Relaxed structures from a DFT study of As on P's site at the intrinsic stacking fault on (111) in AlP (F-43m)

They can include metastable forms, forms that only their symmetry keeps from distorting, and reference structures, such as a clean host or a free molecule. Many lattices were held, and may come from another functional. Learned potentials proposed many of the starting structures, and made any amorphous part.

A periodic cell with the fault and a point defect at one site (96 Al, 1 As and 95 P atoms), relaxed in r2SCAN:
192
Lattice="11.6084 -6.7021 0 0 13.4042 0 0 0 25.2968" pbc="T T T"
P 5.802 -3.35 2.354
P 9.674 -3.352 2.355
P 0 0 2.356
P 3.87 0 2.355
P 7.739 0 2.357
P 1.935 3.351 2.355
P 5.807 3.352 2.354
P 9.674 3.351 2.355
P 0 6.699 2.354
P 3.87 6.702 2.357
P 7.739 6.702 2.355
P 1.934 10.053 2.355
Al 7.737 -4.467 3.141
Al 1.935 -1.118 3.144
Al 5.804 -1.117 3.145
Al 9.674 -1.118 3.145
Al 0.001 2.234 3.144
Al 3.872 2.235 3.141
Al 7.74 2.234 3.145
Al 1.935 5.584 3.145
Al 5.805 5.585 3.145
Al 9.674 5.585 3.144
Al 0 8.933 3.141
Al 3.869 8.936 3.145
P 7.735 -4.466 5.509
P 1.934 -1.117 5.513
P 5.804 -1.117 5.516
P 9.674 -1.119 5.515
P 0 2.234 5.513
P 3.874 2.236 5.509
P 7.741 2.233 5.515
P 1.936 5.584 5.515
P 5.805 5.586 5.515
P 9.673 5.585 5.514
P 0 8.931 5.509
P 3.869 8.937 5.516
Al 9.668 -5.582 6.295
Al 3.868 -2.233 6.305
Al 7.738 -2.234 6.303
Al 1.94 1.12 6.295
Al 5.805 1.118 6.303
Al 9.675 1.115 6.303
Al 0.001 4.467 6.304
Al 3.871 4.468 6.303
Al 7.74 4.468 6.305
Al 1.934 7.818 6.304
Al 5.803 7.82 6.304
Al 0 11.163 6.295
P 9.664 -5.58 8.66
P 3.869 -2.233 8.676
P 7.739 -2.235 8.674
P 1.943 1.122 8.66
P 5.806 1.116 8.673
P 9.676 1.115 8.674
P 0.001 4.467 8.675
P 3.872 4.468 8.673
P 7.74 4.467 8.676
P 1.936 7.819 8.674
P 5.804 7.82 8.674
P 0 11.16 8.66
Al 0 0 9.407
Al 5.803 -3.35 9.471
Al 9.674 -3.351 9.469
Al 3.87 0.001 9.469
Al 7.74 -0.001 9.468
Al 9.675 3.349 9.469
Al 1.937 3.351 9.469
Al 5.805 3.35 9.471
Al 0.002 6.701 9.471
Al 3.87 6.702 9.468
Al 7.738 6.702 9.469
Al 1.934 10.052 9.47
P 5.802 -3.35 11.849
P 9.666 -3.338 11.848
As 0.001 0.001 11.846
P 3.885 0.001 11.848
P 7.74 -0.001 11.845
P 9.668 3.336 11.848
P 1.945 3.364 11.847
P 5.807 3.351 11.848
P 0.001 6.7 11.848
P 3.87 6.702 11.845
P 7.724 6.702 11.847
P 1.942 10.04 11.848
Al 3.869 -2.234 12.645
Al 7.733 -2.228 12.643
Al 5.814 1.118 12.642
Al 9.672 1.107 12.642
Al 0.001 4.466 12.644
Al 3.877 4.475 12.642
Al 7.741 4.468 12.644
Al 1.939 7.811 12.642
Al 5.796 7.821 12.643
Al 9.625 -5.557 12.665
Al 1.984 1.145 12.665
Al 0 11.115 12.665
P 9.665 -5.58 15.035
P 3.867 -2.233 15.022
P 7.737 -2.233 15.02
P 1.945 1.122 15.035
P 5.807 1.117 15.02
P 9.674 1.114 15.02
P 0.001 4.465 15.022
P 3.872 4.469 15.02
P 7.742 4.469 15.021
P 1.935 7.816 15.02
P 5.802 7.819 15.02
P 0 11.16 15.035
Al 5.803 -3.351 15.808
Al 9.671 -3.346 15.815
Al 0 0 15.8
Al 3.875 0 15.815
Al 7.739 0 15.809
Al 9.672 3.346 15.815
Al 1.939 3.355 15.815
Al 5.806 3.351 15.808
Al 0.001 6.7 15.808
Al 3.87 6.702 15.809
Al 7.734 6.702 15.815
Al 1.937 10.048 15.815
P 5.804 -3.352 18.177
P 9.673 -3.349 18.182
P 0.001 0 18.172
P 3.873 -0.001 18.183
P 7.739 0 18.179
P 9.672 3.349 18.182
P 1.936 3.353 18.182
P 5.805 3.351 18.177
P 0 6.701 18.177
P 3.87 6.701 18.179
P 7.737 6.701 18.182
P 1.936 10.051 18.182
Al 7.738 -4.468 18.968
Al 1.935 -1.117 18.965
Al 5.806 -1.119 18.969
Al 9.674 -1.116 18.969
Al 0 2.233 18.965
Al 3.871 2.234 18.968
Al 7.738 2.233 18.969
Al 1.935 5.587 18.969
Al 5.803 5.584 18.969
Al 9.675 5.585 18.965
Al 0 8.935 18.968
Al 3.871 8.935 18.969
P 7.739 -4.468 21.338
P 1.934 -1.117 21.335
P 5.805 -1.117 21.338
P 9.674 -1.117 21.338
P 0.001 2.233 21.335
P 3.87 2.234 21.337
P 7.739 2.233 21.338
P 1.936 5.585 21.337
P 5.804 5.585 21.338
P 9.675 5.585 21.335
P 0 8.935 21.337
P 3.87 8.935 21.338
Al 9.674 -5.585 22.124
Al 3.869 -2.234 22.123
Al 7.739 -2.234 22.126
Al 1.935 1.117 22.124
Al 5.805 1.117 22.126
Al 9.674 1.117 22.126
Al 0 4.467 22.123
Al 3.87 4.468 22.126
Al 7.74 4.468 22.123
Al 1.935 7.819 22.126
Al 5.805 7.819 22.126
Al 0.001 11.17 22.124
P 9.674 -5.585 24.494
P 3.869 -2.234 24.492
P 7.739 -2.234 24.495
P 1.935 1.117 24.494
P 5.805 1.117 24.495
P 9.674 1.117 24.495
P 0.001 4.466 24.492
P 3.87 4.468 24.495
P 7.741 4.469 24.493
P 1.935 7.819 24.495
P 5.805 7.819 24.495
P 0.001 11.17 24.494
Al 5.803 -3.351 25.282
Al 9.674 -3.351 25.282
Al 0.001 0 25.283
Al 3.87 0 25.282
Al 7.739 0 25.284
Al 1.935 3.351 25.282
Al 5.806 3.352 25.281
Al 9.674 3.351 25.282
Al 0 6.7 25.281
Al 3.87 6.702 25.284
Al 7.74 6.702 25.283
Al 1.935 10.053 25.282

A periodic cell with the fault and a point defect at one site (96 Al, 1 As and 95 P atoms), relaxed in r2SCAN:
192
Lattice="11.6084 -6.7021 0 0 13.4042 0 0 0 25.2968" pbc="T T T"
P 5.804 -3.351 2.356
P 9.674 -3.351 2.358
P 0.001 0 2.357
P 3.87 0 2.357
P 7.739 0.001 2.356
P 1.935 3.351 2.357
P 5.804 3.351 2.359
P 9.675 3.352 2.356
P 0 6.702 2.355
P 3.87 6.702 2.356
P 7.74 6.702 2.356
P 1.935 10.054 2.358
Al 7.738 -4.468 3.145
Al 1.935 -1.117 3.146
Al 5.805 -1.117 3.145
Al 9.673 -1.117 3.144
Al 0.001 2.234 3.146
Al 3.87 2.234 3.146
Al 7.74 2.235 3.145
Al 1.935 5.585 3.145
Al 5.805 5.586 3.145
Al 9.674 5.585 3.146
Al 0 8.936 3.145
Al 3.87 8.936 3.144
P 7.738 -4.468 5.514
P 1.935 -1.117 5.515
P 5.805 -1.117 5.515
P 9.672 -1.116 5.514
P 0 2.234 5.516
P 3.869 2.234 5.516
P 7.74 2.235 5.515
P 1.935 5.585 5.515
P 5.806 5.586 5.514
P 9.674 5.585 5.516
P 0 8.936 5.514
P 3.869 8.934 5.514
Al 9.673 -5.584 6.302
Al 7.739 -2.235 6.304
Al 11.607 -2.233 6.301
Al 1.935 1.117 6.305
Al 5.806 1.118 6.302
Al 9.674 1.117 6.304
Al 3.871 4.469 6.301
Al 7.74 4.468 6.304
Al 1.935 7.819 6.304
Al 5.804 7.819 6.304
Al 0.001 11.169 6.302
Al 3.87 11.168 6.301
P 9.671 -5.584 8.671
P 7.739 -2.234 8.674
P 11.606 -2.232 8.669
P 1.935 1.117 8.675
P 5.807 1.118 8.671
P 9.673 1.117 8.674
P 3.872 4.469 8.67
P 7.739 4.468 8.674
P 1.935 7.819 8.674
P 5.804 7.818 8.674
P 0 11.167 8.67
P 3.871 11.167 8.67
Al 5.805 -3.352 9.468
Al 9.675 -3.351 9.469
Al 3.874 -0.004 9.459
Al 7.74 -0.001 9.469
Al 1.934 3.357 9.459
Al 5.804 3.351 9.469
Al 9.673 3.351 9.468
Al 0 6.703 9.468
Al 3.869 6.702 9.469
Al 7.739 6.701 9.468
Al 11.603 6.699 9.46
Al 1.935 10.054 9.469
P 5.806 -3.353 11.845
P 9.675 -3.351 11.847
P 3.878 -0.005 11.832
P 7.739 -0.001 11.846
P 1.935 3.362 11.831
P 5.803 3.35 11.847
P 9.674 3.351 11.845
P 0 6.704 11.845
P 3.87 6.703 11.846
P 7.739 6.701 11.845
P 11.6 6.697 11.832
P 1.935 10.054 11.847
Al 9.673 -5.586 12.64
Al 3.872 -2.235 12.639
Al 7.74 -2.234 12.64
Al 1.935 1.118 12.579
Al 5.805 1.116 12.64
Al 9.673 1.117 12.64
Al 0.001 4.47 12.64
Al 3.869 4.469 12.64
Al 7.738 4.467 12.64
Al 1.935 7.82 12.64
Al 5.805 7.818 12.64
Al -0.001 11.171 12.639
P 7.741 -2.235 15.017
P 11.602 -2.219 15.018
As 1.936 1.118 15.018
P 5.819 1.115 15.018
P 9.673 1.117 15.017
P 3.876 4.482 15.018
P 7.737 4.466 15.017
P 11.6 4.456 15.017
P 1.935 7.822 15.017
P 5.805 7.818 15.017
P 9.659 7.818 15.018
P 3.879 11.158 15.018
Al 9.675 -3.351 15.807
Al 3.918 -0.028 15.831
Al 7.748 -0.003 15.808
Al 11.607 0.01 15.807
Al 5.803 3.35 15.806
Al 9.668 3.345 15.807
Al 1.935 3.407 15.831
Al 3.872 6.711 15.807
Al 7.731 6.699 15.807
Al 11.562 6.675 15.829
Al 5.811 10.046 15.807
Al 1.935 10.055 15.806
P 5.806 -3.352 18.178
P 9.673 -3.351 18.176
P 3.879 -0.005 18.195
P 7.74 -0.002 18.179
P 1.935 3.361 18.194
P 5.806 3.351 18.176
P 9.672 3.351 18.178
P 0 6.703 18.178
P 3.869 6.703 18.178
P 7.738 6.7 18.178
P 11.601 6.698 18.193
P 1.935 10.053 18.176
Al 11.606 -4.466 18.967
Al 5.811 -1.122 18.978
Al 9.675 -1.117 18.967
Al 3.873 2.236 18.968
Al 7.739 2.232 18.966
Al 1.935 5.593 18.978
Al 5.804 5.585 18.966
Al 9.669 5.581 18.977
Al -0.001 8.937 18.966
Al 3.87 8.937 18.966
Al 7.739 8.934 18.967
Al 1.935 12.284 18.968
P 7.739 -4.469 21.337
P 1.935 -1.116 21.338
P 5.808 -1.119 21.345
P 9.674 -1.118 21.336
P 0 2.234 21.338
P 3.871 2.234 21.338
P 7.739 2.233 21.336
P 1.935 5.589 21.345
P 5.804 5.584 21.336
P 9.671 5.583 21.344
P 0 8.937 21.336
P 3.869 8.937 21.336
Al 9.673 -5.585 22.127
Al 3.87 -2.235 22.126
Al 7.742 -2.236 22.129
Al 1.935 1.118 22.126
Al 5.806 1.117 22.127
Al 9.674 1.116 22.124
Al 0 4.468 22.126
Al 3.87 4.469 22.127
Al 7.737 4.466 22.129
Al 1.935 7.822 22.129
Al 5.804 7.819 22.125
Al 0 11.17 22.127
P 9.674 -5.585 24.496
P 3.869 -2.233 24.496
P 7.74 -2.235 24.498
P 1.935 1.117 24.495
P 5.805 1.118 24.497
P 9.674 1.117 24.494
P 0 4.467 24.496
P 3.87 4.468 24.496
P 7.738 4.467 24.497
P 1.935 7.821 24.497
P 5.804 7.819 24.494
P 0.001 11.171 24.496
Al 5.804 -3.351 25.283
Al 9.674 -3.351 25.286
Al 0.001 0 25.284
Al 3.87 0 25.284
Al 7.74 0 25.283
Al 1.935 3.351 25.284
Al 5.804 3.351 25.286
Al 9.674 3.351 25.284
Al 0 6.702 25.283
Al 3.87 6.702 25.283
Al 7.739 6.702 25.283
Al 1.935 10.054 25.286

A periodic cell with the fault and a point defect at one site (96 Al, 1 As and 95 P atoms), relaxed in r2SCAN:
192
Lattice="11.6084 -6.7021 0 0 13.4042 0 0 0 25.2968" pbc="T T T"
P 9.67 -3.348 2.35
P 1.935 10.049 2.35
P 5.804 -3.351 2.356
P 0.001 0 2.353
P 3.871 0 2.354
P 7.739 0.001 2.356
P 1.936 3.352 2.353
P 5.809 3.354 2.35
P 9.675 3.352 2.356
P 0 6.702 2.356
P 3.87 6.702 2.356
P 7.74 6.703 2.356
Al 7.739 -4.467 3.144
Al 11.604 -4.464 3.135
Al 5.805 -1.117 3.145
Al 9.674 -1.117 3.144
Al 3.876 2.237 3.136
Al 7.74 2.235 3.145
Al 1.935 5.585 3.145
Al 5.806 5.586 3.145
Al 9.675 5.586 3.145
Al 0.001 8.936 3.144
Al 3.87 8.936 3.144
Al 1.936 12.282 3.135
P 7.739 -4.468 5.515
P 11.6 -4.462 5.502
P 5.806 -1.118 5.516
P 9.674 -1.117 5.515
P 3.879 2.24 5.502
P 7.739 2.235 5.515
P 1.935 5.587 5.516
P 5.805 5.585 5.515
P 9.673 5.584 5.516
P 0 8.937 5.515
P 3.869 8.936 5.515
P 1.936 12.277 5.502
Al 1.935 1.117 6.244
Al 3.872 -2.234 6.305
Al 7.741 -2.235 6.306
Al 5.806 1.115 6.305
Al 9.674 1.117 6.303
Al 0.001 4.47 6.305
Al 3.869 4.47 6.305
Al 7.738 4.468 6.307
Al 1.935 7.821 6.306
Al 5.805 7.819 6.303
Al 9.673 7.818 6.304
Al -0.001 11.171 6.304
P 7.741 -2.236 8.677
P 11.6 -2.22 8.676
As 1.934 1.117 8.675
P 5.821 1.117 8.676
P 9.673 1.117 8.673
P 3.878 4.483 8.676
P 7.736 4.467 8.677
P 11.6 4.453 8.675
P 1.935 7.822 8.677
P 5.804 7.819 8.673
P 9.657 7.819 8.675
P 3.878 11.155 8.676
Al 9.674 -3.352 9.475
Al 3.919 -0.029 9.492
Al 7.748 -0.003 9.472
Al 11.606 0.009 9.472
Al 9.667 3.344 9.472
Al 1.935 3.409 9.492
Al 5.803 3.35 9.475
Al 3.872 6.711 9.472
Al 7.73 6.7 9.472
Al 11.559 6.673 9.492
Al 5.811 10.046 9.472
Al 1.934 10.054 9.475
P 5.806 -3.353 11.85
P 7.741 -0.002 11.849
P 9.671 3.35 11.85
P -0.001 6.705 11.849
P 3.869 6.704 11.85
P 7.737 6.701 11.85
P 9.675 -3.352 11.852
P 3.878 -0.005 11.863
P 5.802 3.35 11.852
P 1.934 3.361 11.863
P 11.6 6.698 11.863
P 1.934 10.055 11.852
Al 7.74 -2.235 12.644
Al 11.605 -2.229 12.65
Al 1.935 1.117 12.636
Al 9.673 1.117 12.644
Al 7.737 4.467 12.644
Al 11.605 4.464 12.65
Al 1.934 7.821 12.644
Al 5.804 7.818 12.644
Al 9.668 7.819 12.65
Al 3.872 11.165 12.65
Al 5.809 1.117 12.65
Al 3.872 4.473 12.65
P 9.672 -5.584 15.025
P 7.738 -2.234 15.021
P 11.606 -2.233 15.025
P 1.935 1.117 15.015
P 5.806 1.118 15.025
P 9.673 1.117 15.021
P 3.871 4.469 15.025
P 7.739 4.468 15.021
P 1.935 7.819 15.021
P 5.804 7.819 15.021
P 0 11.168 15.025
P 3.869 11.168 15.024
Al 5.805 -3.352 15.809
Al 9.672 -3.35 15.811
Al 0.001 0.001 15.806
Al 3.869 0 15.806
Al 7.74 0 15.809
Al 1.934 3.35 15.806
Al 5.806 3.352 15.811
Al 9.673 3.35 15.809
Al -0.001 6.703 15.809
Al 3.87 6.703 15.809
Al 7.738 6.702 15.809
Al 1.935 10.051 15.811
P 5.805 -3.351 18.178
P 9.673 -3.351 18.18
P 0 0 18.176
P 3.869 0 18.176
P 7.739 0 18.178
P 1.935 3.351 18.176
P 5.805 3.351 18.18
P 9.673 3.351 18.178
P 0 6.703 18.178
P 3.87 6.703 18.178
P 7.738 6.702 18.178
P 1.935 10.053 18.18
Al 7.739 -4.468 18.967
Al 1.935 -1.116 18.965
Al 5.804 -1.117 18.965
Al 9.674 -1.116 18.967
Al 0.001 2.234 18.965
Al 3.869 2.234 18.965
Al 7.739 2.234 18.967
Al 1.935 5.585 18.965
Al 5.804 5.586 18.967
Al 9.674 5.585 18.964
Al 0 8.936 18.967
Al 3.87 8.936 18.967
P 7.739 -4.468 21.336
P 1.935 -1.117 21.335
P 5.804 -1.116 21.334
P 9.674 -1.116 21.336
P 0 2.235 21.335
P 3.87 2.234 21.335
P 7.74 2.234 21.336
P 1.935 5.585 21.334
P 5.805 5.586 21.336
P 9.674 5.586 21.334
P 0 8.937 21.336
P 3.87 8.936 21.336
Al 9.674 -5.585 22.123
Al 3.87 -2.233 22.123
Al 7.739 -2.233 22.123
Al 1.935 1.117 22.123
Al 5.804 1.117 22.123
Al 9.674 1.117 22.125
Al 0.001 4.468 22.123
Al 3.87 4.468 22.123
Al 7.74 4.469 22.123
Al 1.935 7.819 22.123
Al 5.805 7.82 22.125
Al 0 11.171 22.123
P 9.674 -5.585 24.492
P 3.87 -2.234 24.492
P 7.738 -2.233 24.492
P 1.936 1.118 24.493
P 5.805 1.117 24.493
P 9.674 1.118 24.495
P 0.001 4.469 24.492
P 3.87 4.469 24.493
P 7.741 4.469 24.492
P 1.935 7.818 24.492
P 5.805 7.819 24.495
P 0.001 11.17 24.492
Al 5.804 -3.351 25.282
Al 9.673 -3.35 25.278
Al 0.001 0.001 25.281
Al 3.87 0 25.281
Al 7.739 0.001 25.283
Al 1.935 3.352 25.281
Al 5.807 3.352 25.279
Al 9.675 3.352 25.283
Al 0.001 6.702 25.282
Al 3.87 6.702 25.283
Al 7.74 6.703 25.282
Al 1.935 10.052 25.278

A periodic cell with the fault and a point defect at one site (96 Al, 1 As and 95 P atoms), relaxed in r2SCAN:
192
Lattice="11.6084 -6.7021 0 0 13.4042 0 0 0 25.2968" pbc="T T T"
P 5.807 -3.352 2.36
P 9.675 -3.351 2.359
P 0.001 0 2.358
P 3.87 0 2.359
P 7.739 0 2.357
P 1.935 3.351 2.36
P 5.803 3.35 2.36
P 9.674 3.351 2.359
P 0.001 6.703 2.36
P 3.87 6.702 2.358
P 7.74 6.702 2.36
P 1.935 10.052 2.359
Al 7.741 -4.469 3.149
Al 1.935 -1.117 3.147
Al 5.805 -1.118 3.147
Al 9.674 -1.117 3.147
Al 0.001 2.233 3.147
Al 3.869 2.233 3.149
Al 7.739 2.233 3.147
Al 1.936 5.585 3.147
Al 5.805 5.585 3.147
Al 9.675 5.585 3.147
Al 0.001 8.937 3.149
Al 3.871 8.936 3.147
P 7.74 -4.469 5.518
P 1.935 -1.117 5.517
P 5.805 -1.117 5.516
P 9.674 -1.117 5.517
P 0.001 2.234 5.517
P 3.869 2.234 5.518
P 7.739 2.233 5.516
P 1.936 5.585 5.517
P 5.804 5.585 5.517
P 9.674 5.585 5.516
P 0 8.936 5.518
P 3.87 8.935 5.516
Al 9.675 -5.586 6.305
Al 3.87 -2.235 6.304
Al 7.739 -2.234 6.305
Al 1.935 1.116 6.306
Al 5.805 1.117 6.305
Al 9.674 1.117 6.305
Al 0 4.468 6.305
Al 3.87 4.468 6.306
Al 7.739 4.468 6.304
Al 1.935 7.819 6.305
Al 5.804 7.819 6.305
Al 0.001 11.17 6.305
P 9.674 -5.585 8.675
P 3.87 -2.235 8.673
P 7.739 -2.234 8.674
P 1.935 1.117 8.675
P 5.805 1.117 8.674
P 9.674 1.116 8.674
P 0 4.469 8.674
P 3.87 4.468 8.675
P 7.739 4.467 8.673
P 1.935 7.818 8.674
P 5.804 7.819 8.674
P 0 11.17 8.674
Al 5.805 -3.351 9.469
Al 9.674 -3.35 9.467
Al 0 0 9.47
Al 3.871 -0.001 9.467
Al 7.739 0 9.47
Al 1.935 3.352 9.468
Al 5.804 3.351 9.47
Al 9.673 3.35 9.467
Al 0 6.702 9.47
Al 3.87 6.702 9.47
Al 7.738 6.701 9.467
Al 1.936 10.052 9.467
P 5.804 -3.351 11.846
P 9.674 -3.348 11.842
P 0 0 11.846
P 3.872 -0.002 11.842
P 7.739 0 11.846
P 9.671 3.349 11.843
P 1.935 3.354 11.843
P 5.804 3.351 11.846
P 0 6.702 11.846
P 3.87 6.702 11.846
P 7.737 6.701 11.842
P 1.937 10.051 11.842
Al 9.669 -5.582 12.63
Al 3.869 -2.234 12.639
Al 7.739 -2.234 12.64
Al 1.94 1.12 12.63
Al 5.804 1.117 12.64
Al 9.673 1.117 12.64
Al 0 4.468 12.639
Al 3.87 4.469 12.64
Al 7.739 4.468 12.639
Al 1.935 7.819 12.64
Al 5.804 7.819 12.639
Al 0 11.164 12.63
P 9.666 -5.58 15.003
P 3.871 -2.235 15.016
P 7.74 -2.233 15.017
P 1.945 1.122 15.004
P 5.804 1.117 15.017
P 9.674 1.118 15.017
P 0 4.469 15.017
P 3.869 4.468 15.017
P 7.739 4.468 15.016
P 1.935 7.819 15.017
P 5.804 7.819 15.016
P 0.001 11.16 15.004
Al 0.001 0 15.746
Al 5.806 -3.352 15.805
Al 9.675 -3.35 15.805
Al 3.871 -0.002 15.805
Al 7.739 0 15.804
Al 1.934 3.352 15.805
Al 5.804 3.351 15.806
Al 9.672 3.351 15.805
Al 0 6.704 15.806
Al 3.87 6.702 15.804
Al 7.739 6.701 15.804
Al 1.937 10.053 15.805
P 5.807 -3.353 18.175
P 9.667 -3.337 18.176
As 0 0 18.178
P 3.887 -0.001 18.176
P 7.74 0 18.174
P 5.802 3.349 18.176
P 9.665 3.336 18.176
P 1.944 3.367 18.176
P 0.001 6.705 18.176
P 3.871 6.702 18.174
P 7.723 6.702 18.175
P 1.945 10.039 18.176
Al 7.74 -4.468 18.967
Al 1.985 -1.146 18.988
Al 5.814 -1.121 18.967
Al 9.673 -1.108 18.967
Al 3.869 2.233 18.967
Al 7.732 2.227 18.966
Al 0.002 2.291 18.987
Al 1.938 5.595 18.967
Al 5.796 5.582 18.967
Al 9.625 5.556 18.988
Al 0.001 8.937 18.967
Al 3.878 8.93 18.967
P 7.741 -4.468 21.337
P 5.807 -1.119 21.338
P 9.675 -1.115 21.338
P 3.87 2.234 21.337
P 7.737 2.233 21.338
P 1.935 5.587 21.338
P 5.803 5.583 21.338
P 0.001 8.935 21.337
P 3.873 8.935 21.338
P 1.945 -1.123 21.353
P 0.001 2.244 21.352
P 9.666 5.58 21.353
Al 9.673 -5.584 22.128
Al 3.878 -2.239 22.136
Al 7.742 -2.234 22.126
Al 1.937 1.117 22.127
Al 5.804 1.115 22.127
Al 9.673 1.118 22.126
Al 0.001 4.476 22.136
Al 3.869 4.468 22.127
Al 7.733 4.464 22.136
Al 1.937 7.821 22.127
Al 5.807 7.817 22.126
Al 0.001 11.168 22.127
P 9.674 -5.585 24.498
P 3.874 -2.237 24.504
P 7.741 -2.234 24.496
P 1.936 1.117 24.497
P 5.804 1.116 24.497
P 9.674 1.118 24.496
P 0.001 4.472 24.504
P 3.869 4.468 24.497
P 7.736 4.466 24.504
P 1.936 7.819 24.497
P 5.806 7.818 24.496
P 0.001 11.169 24.497
Al 5.809 -3.353 25.288
Al 9.675 -3.351 25.287
Al 0.001 -0.001 25.285
Al 3.87 -0.001 25.287
Al 7.74 0 25.285
Al 5.802 3.349 25.288
Al 1.935 3.351 25.287
Al 9.674 3.351 25.286
Al 0.001 6.706 25.288
Al 3.871 6.702 25.285
Al 7.74 6.702 25.287
Al 1.936 10.053 25.286

A periodic cell with the fault and a point defect at one site (96 Al, 1 As and 95 P atoms), relaxed in r2SCAN:
192
Lattice="11.6084 -6.7021 0 0 13.4042 0 0 0 25.2968" pbc="T T T"
P 5.807 -3.352 2.357
P 9.666 -3.335 2.357
As 0 0.001 2.359
P 3.886 0.001 2.358
P 7.739 0.001 2.355
P 9.665 3.337 2.357
P 1.943 3.367 2.357
P 5.802 3.35 2.357
P 0 6.706 2.357
P 3.87 6.703 2.355
P 7.722 6.703 2.356
P 1.943 10.039 2.358
Al 7.74 -4.468 3.148
Al 5.814 -1.119 3.148
Al 9.672 -1.106 3.148
Al 3.868 2.235 3.149
Al 7.732 2.229 3.148
Al 1.937 5.596 3.148
Al 5.796 5.583 3.148
Al 0 8.938 3.149
Al 3.877 8.931 3.148
Al 1.984 -1.145 3.168
Al 0 2.293 3.168
Al 9.623 5.557 3.169
P 7.738 -4.467 5.518
P 1.943 -1.12 5.533
P 5.806 -1.117 5.519
P 9.674 -1.112 5.519
P -0.001 2.246 5.533
P 3.869 2.235 5.518
P 7.736 2.235 5.519
P 1.934 5.59 5.519
P 5.801 5.585 5.519
P 9.665 5.582 5.534
P 0 8.939 5.518
P 3.871 8.937 5.519
Al 9.672 -5.582 6.309
Al 3.876 -2.236 6.317
Al 7.741 -2.232 6.308
Al 1.936 1.12 6.308
Al 5.803 1.117 6.308
Al 9.673 1.121 6.308
Al 0 4.478 6.316
Al 3.867 4.469 6.308
Al 7.731 4.466 6.316
Al 1.935 7.823 6.308
Al 5.805 7.819 6.308
Al 0 11.171 6.309
P 9.673 -5.583 8.678
P 3.873 -2.234 8.684
P 7.74 -2.232 8.678
P 1.935 1.119 8.678
P 5.803 1.118 8.678
P 9.673 1.12 8.678
P 0 4.474 8.683
P 3.868 4.47 8.678
P 7.735 4.468 8.684
P 1.935 7.822 8.678
P 5.804 7.82 8.678
P 0 11.172 8.678
Al 5.807 -3.351 9.475
Al 9.674 -3.349 9.473
Al 0 0.002 9.471
Al 3.869 0.001 9.473
Al 7.739 0.002 9.472
Al 1.934 3.353 9.473
Al 5.801 3.351 9.475
Al 9.673 3.353 9.473
Al 0 6.708 9.475
Al 3.869 6.704 9.472
Al 7.739 6.704 9.473
Al 1.935 10.055 9.474
P 9.674 -3.35 11.849
P 0 0.001 11.848
P 3.869 0.001 11.849
P 7.739 0.001 11.849
P 1.934 3.353 11.849
P 9.673 3.353 11.849
P 3.869 6.704 11.849
P 7.739 6.703 11.849
P 1.935 10.055 11.85
P 5.805 -3.351 11.851
P 5.802 3.352 11.851
P 0 6.705 11.851
Al 9.674 -5.584 12.642
Al 3.87 -2.233 12.642
Al 7.74 -2.232 12.643
Al 1.934 1.118 12.642
Al 5.804 1.118 12.643
Al 9.673 1.119 12.643
Al 0 4.47 12.641
Al 3.868 4.47 12.643
Al 7.738 4.469 12.642
Al 1.935 7.821 12.643
Al 5.804 7.82 12.643
Al 0 11.172 12.642
P 9.674 -5.584 15.018
P 3.869 -2.233 15.018
P 7.739 -2.233 15.019
P 1.935 1.118 15.018
P 5.804 1.118 15.019
P 9.673 1.118 15.019
P 0 4.469 15.017
P 3.869 4.47 15.019
P 7.739 4.469 15.018
P 1.935 7.82 15.019
P 5.804 7.82 15.019
P 0 11.171 15.018
Al 5.804 -3.35 15.804
Al 9.674 -3.35 15.805
Al 0 0.001 15.805
Al 3.869 0.001 15.805
Al 7.739 0.001 15.806
Al 1.935 3.352 15.805
Al 5.805 3.353 15.804
Al 9.674 3.352 15.805
Al 0 6.703 15.804
Al 3.87 6.703 15.806
Al 7.739 6.703 15.805
Al 1.935 10.055 15.805
P 9.674 -3.35 18.174
P 5.803 -3.35 18.174
P 0 0.001 18.174
P 3.87 0 18.174
P 7.739 0 18.176
P 1.935 3.352 18.174
P 5.806 3.352 18.173
P 9.674 3.351 18.174
P 0 6.701 18.173
P 3.87 6.703 18.176
P 7.739 6.703 18.174
P 1.935 10.054 18.174
Al 7.738 -4.467 18.959
Al 1.935 -1.116 18.962
Al 5.804 -1.116 18.964
Al 9.674 -1.117 18.963
Al 0 2.235 18.962
Al 3.871 2.235 18.959
Al 7.74 2.235 18.964
Al 1.935 5.585 18.963
Al 5.805 5.586 18.964
Al 9.674 5.586 18.962
Al 0 8.935 18.959
Al 3.869 8.937 18.964
P 7.735 -4.466 21.328
P 1.935 -1.117 21.332
P 5.804 -1.117 21.334
P 9.674 -1.117 21.333
P 0 2.235 21.331
P 3.874 2.236 21.328
P 7.74 2.234 21.334
P 1.935 5.585 21.333
P 5.805 5.586 21.334
P 9.673 5.585 21.331
P 0 8.932 21.328
P 3.869 8.937 21.334
Al 9.669 -5.582 22.113
Al 3.869 -2.234 22.123
Al 7.739 -2.234 22.122
Al 1.94 1.12 22.113
Al 5.805 1.118 22.122
Al 9.675 1.117 22.122
Al 0 4.468 22.122
Al 3.87 4.468 22.122
Al 7.739 4.468 22.122
Al 1.935 7.819 22.122
Al 5.804 7.82 22.122
Al 0 11.165 22.114
P 9.665 -5.58 24.48
P 3.871 -2.234 24.493
P 7.739 -2.234 24.492
P 1.944 1.123 24.48
P 5.804 1.117 24.493
P 9.674 1.117 24.492
P 0 4.469 24.493
P 3.87 4.468 24.492
P 7.738 4.468 24.493
P 1.935 7.82 24.492
P 5.804 7.819 24.492
P 0.001 11.16 24.48
Al 0.001 0 25.224
Al 5.806 -3.352 25.284
Al 9.674 -3.349 25.282
Al 3.871 -0.001 25.283
Al 7.739 0 25.281
Al 1.934 3.353 25.282
Al 5.803 3.351 25.283
Al 9.672 3.351 25.282
Al 0 6.703 25.283
Al 3.869 6.702 25.281
Al 7.738 6.701 25.281
Al 1.937 10.054 25.283
